Relaxed structures from a DFT study of C6H6 adsorbed on Ir(111)

They can include metastable forms and reference structures, such as a clean host or a free molecule. Learned potentials proposed many of the starting structures, and made any amorphous part.

A slab (C6H6Ir96), relaxed in rev-vdW-DF2 with the first 64 atoms held:
108
Lattice="10.9144 0 0 -5.4572 9.4522 0 0 0 27.5" pbc="T T F"
Ir 1.364 0.788 6
Ir 4.093 0.788 6
Ir 6.822 0.788 6
Ir 9.55 0.788 6
Ir 0 3.151 6
Ir 2.729 3.151 6
Ir 5.457 3.151 6
Ir 8.186 3.151 6
Ir -1.364 5.514 6
Ir 1.364 5.514 6
Ir 4.093 5.514 6
Ir 6.822 5.514 6
Ir -2.729 7.877 6
Ir 0 7.877 6
Ir 2.729 7.877 6
Ir 5.457 7.877 6
Ir 0 0 8.228
Ir 2.729 0 8.228
Ir 5.457 0 8.228
Ir 8.186 0 8.228
Ir -1.364 2.363 8.228
Ir 1.364 2.363 8.228
Ir 4.093 2.363 8.228
Ir 6.822 2.363 8.228
Ir -2.729 4.726 8.228
Ir 0 4.726 8.228
Ir 2.729 4.726 8.228
Ir 5.457 4.726 8.228
Ir -4.093 7.089 8.228
Ir -1.364 7.089 8.228
Ir 1.364 7.089 8.228
Ir 4.093 7.089 8.228
Ir 0 1.575 10.456
Ir 2.729 1.575 10.456
Ir 5.457 1.575 10.456
Ir 8.186 1.575 10.456
Ir -1.364 3.938 10.456
Ir 1.364 3.938 10.456
Ir 4.093 3.938 10.456
Ir 6.822 3.938 10.456
Ir -2.729 6.301 10.456
Ir 0 6.301 10.456
Ir 2.729 6.301 10.456
Ir 5.457 6.301 10.456
Ir -4.093 8.665 10.456
Ir -1.364 8.665 10.456
Ir 1.364 8.665 10.456
Ir 4.093 8.665 10.456
Ir 1.364 0.788 12.684
Ir 4.093 0.788 12.684
Ir 6.822 0.788 12.684
Ir 9.55 0.788 12.684
Ir 0 3.151 12.684
Ir 2.729 3.151 12.684
Ir 5.457 3.151 12.684
Ir 8.186 3.151 12.684
Ir -1.364 5.514 12.684
Ir 1.364 5.514 12.684
Ir 4.093 5.514 12.684
Ir 6.822 5.514 12.684
Ir -2.729 7.877 12.684
Ir 0 7.877 12.684
Ir 2.729 7.877 12.684
Ir 5.457 7.877 12.684
Ir 0.012 0.002 14.895
Ir -1.356 2.379 14.91
Ir 1.362 2.385 14.909
Ir 4.092 2.364 14.892
Ir 6.832 2.365 14.891
Ir -2.711 4.733 14.918
Ir -0.006 4.73 14.938
Ir 2.709 4.717 14.908
Ir 5.46 4.723 14.901
Ir -4.067 7.074 14.915
Ir -1.361 7.07 14.918
Ir 1.355 7.074 14.91
Ir 4.097 7.078 14.895
Ir 0.004 9.442 14.891
Ir 2.739 9.446 14.885
Ir -2.725 9.451 14.901
Ir 0.024 1.516 17.059
Ir 8.183 1.539 17.064
Ir 2.741 1.576 17.081
Ir 5.47 1.568 17.078
Ir 4.098 3.927 17.081
Ir 6.78 3.915 17.062
Ir 2.792 6.311 17.059
Ir 5.477 6.292 17.077
Ir -4.075 8.652 17.077
Ir -1.364 8.712 17.061
Ir 1.394 8.686 17.064
Ir 4.114 8.652 17.076
Ir -1.391 3.85 17.202
Ir 1.378 3.93 17.209
Ir -2.703 6.287 17.191
Ir 0.063 6.369 17.202
C 0.661 4.344 19.228
C -1.978 5.869 19.224
C -0.658 3.678 19.265
C -1.901 4.396 19.27
C 0.579 5.82 19.265
C -0.663 6.537 19.27
H -0.674 2.642 19.615
H 8.122 3.866 19.618
H 1.469 6.351 19.614
H -0.65 7.574 19.619
H 1.424 3.903 19.885
H -2.757 6.319 19.855
